Relaxed structures: P63/mmc Na3P(0001) on Fm-3m PbSe(111)

3 cells of Na3P(0001) on 4 of PbSe(111), with [01-10] along [10-1]; the film is strained by +2.4% and +2.4% in the plane and −0.4% along its normal. The learned potential PET-MAD placed the film on the substrate, for up to three pairs of terminations. DFT then relaxed up to 6 Å on each side of the interface, with the rest of the substrate held and the rest of the film rigid, and the same atoms of each slab alone.

The interface (54 Na, 18 P, 28 Pb and 28 Se atoms), relaxed in r2SCAN+rVV10:
128
Lattice="-8.6904 0 0 4.3452 -7.5261 0 0 0 64" pbc="T T F"
Pb -0.105 -5.079 6.999
Pb -2.277 -1.316 6.999
Se 2.083 -6.323 8.375
Se -0.09 -2.56 8.375
Se -2.109 -6.227 8.494
Se -4.281 -2.464 8.494
Pb -2.231 -3.79 10.174
Pb -4.404 -0.027 10.174
Pb 2.162 -3.775 10.311
Pb -0.011 -0.012 10.311
Se -4.397 -5.048 11.999
Se -6.569 -1.284 11.999
Se 0.054 -4.984 12.067
Se -2.119 -1.221 12.067
Pb -2.173 -6.272 13.809
Pb 2.173 -6.272 13.809
Pb -4.345 -2.509 13.809
Pb 0 -2.509 13.809
Se -2.173 -3.763 15.583
Se 2.173 -3.763 15.583
Se -4.345 0 15.583
Se 0 0 15.583
Pb -4.345 -5.017 17.357
Pb 0 -5.017 17.357
Pb -6.518 -1.254 17.357
Pb -2.173 -1.254 17.357
Se -2.173 -6.272 19.131
Se 2.173 -6.272 19.131
Se -4.345 -2.509 19.131
Se 0 -2.509 19.131
Pb -2.173 -3.763 20.905
Pb 2.173 -3.763 20.905
Pb -4.345 0 20.905
Pb 0 0 20.905
Se -4.345 -5.017 22.679
Se 0 -5.017 22.679
Se -6.518 -1.254 22.679
Se -2.173 -1.254 22.679
Pb -2.173 -6.272 24.453
Pb 2.173 -6.272 24.453
Pb -4.345 -2.509 24.453
Pb 0 -2.509 24.453
Se -2.144 -3.709 26.067
Se -4.352 -0.065 26.211
Se 2.122 -3.781 26.32
Se -8.617 -0.005 26.377
Pb -4.299 -5.119 27.938
Pb 0.007 -4.982 27.936
Pb -2.284 -1.24 28.051
Pb -6.657 -1.206 28.284
Se 2.213 -6.133 29.404
Se 0.007 -2.717 29.81
Se -3.001 -6.657 30.382
Se -4.084 -1.818 30.564
Na -5.09 -4.467 31.242
Na -1.174 -0.442 31.243
Pb -0.361 -6.511 31.43
Pb -1.913 -3.487 31.989
Na -6.867 -1.798 31.974
Na -3.649 -6.561 33.431
Na -3.853 -1.658 33.638
P -0.813 -1.776 33.808
Na 0.716 -4.311 33.931
P -5.162 -4.166 34.008
P -0.878 -6.747 34.065
Na 2.179 -6.769 35.096
Na -2.423 -4.288 35.267
Na -6.552 -1.708 35.278
Na -0.856 -1.782 36.711
Na -0.764 -6.743 36.82
Na -5.22 -4.273 36.783
Na -3.724 -6.776 38.191
P 2.071 -6.779 38.192
P -2.275 -4.271 38.192
Na 0.621 -4.268 38.191
P -6.62 -1.762 38.192
Na -3.724 -1.759 38.191
Na -0.828 -6.776 39.668
Na -5.173 -4.267 39.668
Na -0.828 -1.758 39.668
Na 2.067 -6.777 41.064
Na -2.278 -4.268 41.064
Na -6.623 -1.759 41.064
Na -3.728 -6.774 42.538
P -0.827 -6.771 42.54
P -5.173 -4.262 42.54
Na 0.618 -4.265 42.538
Na -3.728 -1.756 42.538
P -0.827 -1.753 42.54
Na 2.066 -6.775 44.015
Na -2.279 -4.266 44.015
Na -6.624 -1.758 44.015
Na -0.829 -6.775 45.414
Na -5.175 -4.266 45.414
Na -0.829 -1.757 45.414
Na -3.724 -6.776 46.887
P 2.071 -6.779 46.888
P -2.275 -4.271 46.888
Na 0.621 -4.268 46.887
P -6.62 -1.762 46.888
Na -3.724 -1.759 46.887
Na -0.828 -6.776 48.364
Na -5.173 -4.267 48.364
Na -0.828 -1.758 48.364
Na 2.067 -6.777 49.76
Na -2.278 -4.268 49.76
Na -6.623 -1.759 49.76
Na -3.728 -6.774 51.234
P -0.827 -6.771 51.236
P -5.173 -4.262 51.236
Na 0.618 -4.265 51.234
Na -3.728 -1.756 51.234
P -0.827 -1.753 51.236
Na 2.051 -6.776 52.719
Na -2.294 -4.268 52.719
Na -6.639 -1.759 52.719
Na -0.839 -6.779 54.079
Na -5.184 -4.27 54.079
Na -0.839 -1.761 54.079
Na -3.724 -6.778 55.533
Na 0.621 -4.27 55.533
Na -3.724 -1.761 55.533
P 2.07 -6.777 55.611
P -2.275 -4.269 55.611
P -6.621 -1.76 55.611
Na -0.826 -6.774 57.014
Na -5.171 -4.266 57.014
Na -0.826 -1.757 57.014

The strained slab of P63/mmc Na3P(0001) alone (54 Na and 18 P atoms), relaxed in r2SCAN+rVV10:
72
Lattice="-8.6904 0 0 4.3452 -7.5261 0 0 0 38.4" pbc="T T F"
Na 1.745 -7.304 6.904
Na -2.543 -3.783 6.914
Na -6.03 -1.778 6.907
Na -3.728 -6.788 8.006
Na 0.623 -4.276 8.088
P -0.799 -6.841 8.327
P -5.121 -4.209 8.347
P -0.896 -1.756 8.338
Na -3.73 -1.76 9.045
Na 2.251 -6.594 9.784
Na -2.208 -4.504 9.798
Na -6.862 -1.743 9.792
Na -0.751 -6.851 11.195
Na -5.161 -4.189 11.214
Na -0.906 -1.79 11.206
Na -3.726 -6.785 12.673
P 2.069 -6.788 12.674
P -2.276 -4.279 12.674
Na 0.619 -4.276 12.673
P -6.622 -1.771 12.674
Na -3.726 -1.768 12.673
Na -0.83 -6.784 14.15
Na -5.175 -4.275 14.15
Na -0.83 -1.767 14.15
Na 2.066 -6.785 15.546
Na -2.28 -4.277 15.546
Na -6.625 -1.768 15.546
Na -3.729 -6.782 17.02
P -0.829 -6.779 17.022
P -5.174 -4.271 17.022
Na 0.616 -4.274 17.02
Na -3.729 -1.765 17.02
P -0.829 -1.762 17.022
Na 2.064 -6.784 18.497
Na -2.281 -4.275 18.497
Na -6.626 -1.766 18.497
Na -0.831 -6.783 19.895
Na -5.176 -4.274 19.895
Na -0.831 -1.766 19.895
Na -3.726 -6.785 21.368
P 2.069 -6.788 21.37
P -2.276 -4.279 21.37
Na 0.619 -4.276 21.368
P -6.622 -1.771 21.37
Na -3.726 -1.768 21.368
Na -0.83 -6.784 22.846
Na -5.175 -4.275 22.846
Na -0.83 -1.767 22.846
Na 2.066 -6.785 24.242
Na -2.28 -4.277 24.242
Na -6.625 -1.768 24.242
Na -3.729 -6.782 25.716
P -0.829 -6.779 25.718
P -5.174 -4.271 25.718
Na 0.616 -4.274 25.716
Na -3.729 -1.765 25.716
P -0.829 -1.762 25.718
Na 2.05 -6.785 27.201
Na -2.296 -4.276 27.201
Na -6.641 -1.768 27.201
Na -0.841 -6.787 28.56
Na -5.186 -4.279 28.56
Na -0.841 -1.77 28.56
Na -3.726 -6.787 30.015
Na 0.619 -4.278 30.015
Na -3.726 -1.77 30.015
P 2.068 -6.786 30.092
P -2.277 -4.277 30.092
P -6.622 -1.768 30.092
Na -0.828 -6.783 31.496
Na -5.173 -4.274 31.496
Na -0.828 -1.766 31.496
